Relaxed structures: R-3c LaAlO3(10-14) on Ia-3 Gd2O3(110)

2 cells of LaAlO3(10-14) on 1 of Gd2O3(110), with [12-3-1] along [1-1-1]; the film is strained by +0.3% and +0.2% in the plane and +0.0% along its normal. The learned potential PET-MAD placed the film on the substrate, for up to three pairs of terminations. DFT then relaxed up to 6 Å on each side of the interface, with the rest of the substrate held and the rest of the film rigid, and the same atoms of each slab alone.

The interface (28 Al, 40 Gd, 28 La and 144 O atoms), relaxed in r2SCAN+rVV10:
240
Lattice="9.281 0 0 -3.0936 8.7502 0 0 0 50.4" pbc="T T F"
O 0.876 4.303 6.741
O 3.855 2.333 6.807
Gd 4.344 0.209 6.941
O 6.716 5.975 6.972
O 2.48 7.079 7.021
Gd 1.564 2.264 7.115
Gd 4.66 6.597 7.13
O 2.286 0.023 7.342
O -0.645 2.017 7.313
Gd -1.237 4.229 7.277
Gd 1.751 5.41 8.435
O 5.312 7.934 8.648
O 5.322 0.85 8.723
O 4.087 5.288 8.712
Gd -1.749 7.345 8.725
Gd 4.469 3.035 8.816
O 6.683 3.417 8.947
Gd 7.563 1.28 9.047
O 2.132 3.162 9.016
O -0.466 5.474 8.96
O 2.097 6.539 10.439
O -0.739 8.64 10.36
Gd 4.433 6.73 10.485
O -0.471 2.337 10.617
Gd 4.632 0 10.71
Gd -1.538 4.38 10.698
O 6.663 6.421 10.758
Gd 1.75 2.035 10.924
O 4.095 2.215 10.933
O 6.93 0.077 11.016
Gd -1.353 7.519 12.298
O 6.676 3.268 12.37
O 4.104 5.64 12.383
Gd 7.928 1.368 12.536
O -0.489 5.319 12.464
Gd 1.741 5.743 12.536
O 2.084 3.5 12.608
O 0.856 0.821 12.702
O 0.856 7.937 12.689
Gd 4.447 3.418 12.774
O 3.95 8.743 14.111
Gd 7.54 4.512 14.193
O -2.355 6.801 14.205
O 3.833 1.873 14.336
Gd 1.547 2.188 14.43
Gd 4.641 6.563 14.43
O -0.739 2.502 14.525
O 5.331 4.383 14.75
O 2.355 6.324 14.655
Gd 1.741 8.613 14.668
Gd 7.928 0.957 16.087
O 2.238 3.554 16.159
O -0.856 5.189 16.172
O 1.01 0.875 16.253
Gd 4.447 3.007 16.325
Gd -1.741 7.382 16.325
O 0.489 7.807 16.397
O 5.699 1.107 16.491
O 5.177 7.485 16.478
Gd 1.353 5.606 16.562
O 5.448 4.3 17.9
O 8.271 2.14 17.994
Gd 1.353 2.325 17.982
O 2.605 6.7 18.125
Gd 4.641 0 18.219
Gd -1.547 4.375 18.219
O 3.582 2.05 18.314
O -2.083 6.61 18.444
O 0.739 4.45 18.539
Gd 4.835 6.426 18.457
Gd 4.839 3.148 19.871
O 0.477 7.635 19.943
O 5.699 0.935 20.04
O 1.014 1.253 19.962
Gd 7.92 1.362 20.077
Gd 1.753 5.735 20.109
O 5.183 7.871 20.196
O 7.048 3.569 20.267
O 3.966 5.198 20.289
Gd -1.747 7.807 20.325
O 3.795 2.39 21.736
O 0.893 4.347 21.682
Gd 4.453 0.114 21.784
O 6.916 6.25 21.923
Gd 1.544 2.193 22.048
Gd 4.6 6.563 22.075
O 2.357 6.852 22.072
O 8.525 1.957 22.175
Gd -1.328 4.233 22.28
O 2.239 0.001 22.397
O 5.395 0.792 23.685
Gd 1.81 5.32 23.655
Gd 4.428 2.943 23.815
O 4.169 5.194 23.815
Gd -1.779 7.269 23.761
Gd 7.504 1.264 23.945
O 5.287 7.893 23.865
O 6.686 3.465 23.99
O -0.42 5.457 24.026
O 2.039 3.086 24.09
O 2.294 6.608 25.526
O -0.544 2.145 25.591
O 3.982 2.029 25.8
O 6.971 6.481 25.766
La 4.659 6.434 26.016
La -1.4 4.34 26.167
La 1.738 2.239 26.52
O 3.298 4.415 26.743
La 1.745 8.731 26.675
O 0.352 0.098 26.773
O 6.377 2.059 26.766
O 0.086 6.57 26.841
Al 8.061 1.135 26.949
Al 1.714 5.59 26.907
Al 4.786 3.168 26.961
Al -1.477 7.546 27.001
O 0.829 4.193 27.699
O 5.784 4.515 27.683
O 4.043 8.458 27.659
O 2.681 0.152 27.849
O -0.711 2.04 28.343
O 2.353 6.458 28.286
O 4.151 2.405 28.388
O -2.07 6.789 28.435
O 4.93 0.091 29.346
Al 3.305 1.137 29.411
O 1.698 2.158 29.418
Al 0.152 3.264 29.392
O -1.32 4.436 29.449
Al 6.382 5.495 29.376
Al 3.285 7.604 29.383
La 0.208 0.009 29.505
La 6.399 2.207 29.492
La 3.289 4.412 29.473
La 0.154 6.545 29.488
O 4.76 6.459 29.5
O 7.238 0.027 30.665
O 5.611 4.264 30.661
O 1.046 4.405 30.669
O -0.553 8.665 30.688
O -0.601 2.294 30.848
O 2.46 6.681 30.828
O 3.959 2.145 30.867
O -2.235 6.528 30.879
La 4.831 0.008 32.108
O 0.252 0.097 32.097
Al 7.922 1.102 32.108
O 6.31 2.106 32.119
La 1.736 2.196 32.109
Al 4.828 3.29 32.109
La -1.356 4.383 32.108
O 3.346 4.472 32.097
Al 1.735 5.477 32.108
O 0.123 6.481 32.119
La 4.83 6.571 32.109
Al -1.359 7.665 32.109
O 3.946 2.19 33.374
O -0.598 2.293 33.37
O -2.241 6.565 33.374
O 2.495 6.668 33.37
O 7.261 0.015 33.515
O 5.62 4.285 33.515
O 1.074 4.39 33.515
O -0.568 8.66 33.515
La 0.197 0.004 34.777
O 4.898 0.093 34.766
Al 3.287 1.098 34.778
O 1.676 2.102 34.788
La 6.382 2.192 34.778
Al 0.194 3.286 34.778
La 3.29 4.379 34.777
O -1.289 4.468 34.766
Al 6.381 5.473 34.778
O 4.769 6.477 34.788
La 0.195 6.567 34.778
Al 3.287 7.661 34.778
O -0.688 2.186 36.043
O 4.048 2.288 36.04
O 2.405 6.561 36.043
O -2.139 6.663 36.04
O 2.627 0.011 36.185
O 0.985 4.281 36.184
O 5.72 4.386 36.185
O 4.079 8.656 36.184
La 4.843 0 37.447
O 0.264 0.089 37.435
Al 7.934 1.094 37.447
La 1.748 2.188 37.448
Al 4.84 3.282 37.447
La -1.344 4.375 37.447
O 3.357 4.464 37.435
Al 1.746 5.469 37.447
La 4.841 6.563 37.448
Al -1.347 7.657 37.447
O 6.322 2.098 37.457
O 0.135 6.473 37.457
O 2.603 0.017 38.714
O 0.996 4.283 38.714
O 5.697 4.392 38.714
O 4.09 8.658 38.714
O -0.651 2.185 38.835
O 4.032 2.269 38.836
O -2.155 6.644 38.836
O 2.442 6.56 38.835
La 0.204 0 40.102
O 4.882 0.069 40.119
Al 3.28 1.083 40.12
O 1.695 2.124 40.133
La 6.389 2.186 40.1
Al 0.205 3.295 40.12
O -1.306 4.444 40.119
La 3.298 4.375 40.102
Al 6.374 5.459 40.12
O 4.788 6.499 40.133
La 0.202 6.561 40.1
Al 3.299 7.67 40.12
O 7.268 0.088 41.234
O 5.571 4.24 41.235
O 1.08 4.463 41.234
O -0.616 8.615 41.235
O 3.977 2.145 41.675
O -0.569 2.289 41.676
O -2.21 6.52 41.675
O 2.524 6.664 41.676
Al 7.799 0.919 42.725
Al 4.961 3.464 42.726
Al 1.612 5.294 42.725
Al -1.226 7.839 42.726
O 0.213 0.043 42.84
La 4.831 0.019 42.849
La 1.728 2.191 42.847
O 6.35 2.159 42.847
La -1.356 4.394 42.849
O 3.306 4.419 42.84
O 0.163 6.534 42.847
La 4.821 6.566 42.847
O 2.728 0.287 43.811
O 0.77 4.08 43.809
O 5.822 4.662 43.811
O 3.864 8.455 43.809

The strained slab of R-3c LaAlO3(10-14) alone (28 Al, 28 La and 84 O atoms), relaxed in r2SCAN+rVV10:
140
Lattice="9.281 0 0 -3.0936 8.7502 0 0 0 32" pbc="T T F"
O 3.854 1.907 6.961
O -0.391 2.474 6.961
O 6.948 6.282 6.961
O 2.703 6.849 6.961
O 0.215 0.022 7.926
La 1.742 2.176 7.906
O 6.364 2.155 7.939
La -1.346 4.373 7.91
O 3.309 4.397 7.926
O 0.177 6.53 7.939
La 4.835 6.551 7.906
La 1.748 8.748 7.91
Al 8.055 1.271 8.044
Al 4.703 3.1 8.044
Al 1.867 5.646 8.044
Al -1.484 7.475 8.044
O 2.59 0.054 9.082
O 0.946 4.275 9.081
O 5.684 4.429 9.082
O 4.04 8.65 9.081
O -0.691 2.091 9.536
O 4.101 2.327 9.536
O 2.403 6.466 9.536
O -2.086 6.702 9.536
O 4.875 0.062 10.625
O 1.693 2.125 10.645
Al 0.177 3.266 10.649
O -1.312 4.437 10.625
O 4.787 6.5 10.645
Al 3.27 7.641 10.649
La 0.191 0.003 10.667
Al 3.294 1.11 10.65
La 6.375 2.186 10.666
La 3.285 4.378 10.667
Al 6.388 5.485 10.65
La 0.188 6.561 10.665
O 7.224 0.009 11.928
O 5.631 4.295 11.927
O 1.037 4.383 11.928
O -0.556 8.67 11.927
O 3.969 2.175 12.058
O -0.616 2.285 12.057
O -2.218 6.55 12.058
O 2.478 6.66 12.057
La 4.83 0.003 13.33
O 0.251 0.092 13.319
Al 7.921 1.097 13.33
O 6.31 2.101 13.341
La 1.735 2.191 13.331
Al 4.827 3.285 13.331
La -1.357 4.378 13.33
O 3.345 4.467 13.319
Al 1.734 5.472 13.33
O 0.122 6.476 13.341
La 4.829 6.566 13.331
Al -1.36 7.66 13.331
O 3.946 2.185 14.596
O -0.599 2.288 14.592
O -2.242 6.56 14.596
O 2.494 6.663 14.592
O 7.26 0.01 14.738
O 5.619 4.28 14.737
O 1.073 4.385 14.738
O -0.569 8.655 14.737
O 4.897 0.088 15.988
Al 3.286 1.093 16
O 1.675 2.097 16.01
La 6.381 2.187 16
Al 0.193 3.281 16
La 3.289 4.374 15.999
O -1.29 4.463 15.988
Al 6.38 5.468 16
O 4.769 6.472 16.01
La 0.194 6.562 16
Al 3.286 7.656 16
La -2.898 8.749 15.999
O -0.689 2.181 17.265
O 4.047 2.283 17.262
O 2.405 6.556 17.265
O -2.14 6.658 17.262
O 2.626 0.005 17.407
O 0.984 4.276 17.406
O 5.719 4.381 17.407
O 4.078 8.651 17.406
O 0.263 0.084 18.657
Al 7.933 1.089 18.669
O 6.321 2.093 18.679
La 1.747 2.183 18.67
Al 4.839 3.276 18.669
La -1.345 4.37 18.669
O 3.357 4.459 18.657
Al 1.745 5.464 18.669
O 0.134 6.468 18.679
La 4.84 6.558 18.67
Al -1.348 7.652 18.669
La 1.748 8.745 18.669
O 2.602 0.012 19.936
O 0.996 4.278 19.936
O 5.696 4.387 19.936
O 4.089 8.653 19.936
O -0.652 2.18 20.057
O 4.032 2.264 20.058
O -2.156 6.639 20.058
O 2.441 6.555 20.057
O 4.881 0.064 21.341
Al 3.279 1.078 21.341
La 6.388 2.18 21.323
Al 0.205 3.29 21.342
O -1.306 4.439 21.341
La 3.297 4.37 21.324
Al 6.373 5.454 21.341
La 0.201 6.556 21.323
Al 3.298 7.665 21.342
La -2.89 8.745 21.324
O 1.694 2.119 21.355
O 4.787 6.494 21.355
O 7.267 0.083 22.456
O 5.57 4.235 22.457
O 1.08 4.458 22.456
O -0.617 8.61 22.457
O 3.976 2.139 22.897
O -0.57 2.284 22.898
O -2.211 6.515 22.897
O 2.523 6.659 22.898
Al 7.798 0.914 23.947
Al 4.96 3.459 23.948
Al 1.611 5.289 23.947
Al -1.227 7.834 23.948
O 0.212 0.038 24.062
La 4.83 0.014 24.072
La 1.727 2.186 24.069
O 6.349 2.154 24.069
La -1.357 4.389 24.072
O 3.305 4.414 24.062
O 0.162 6.529 24.069
La 4.82 6.561 24.069
O 2.727 0.282 25.033
O 0.77 4.075 25.031
O 5.821 4.657 25.033
O 3.863 8.45 25.031
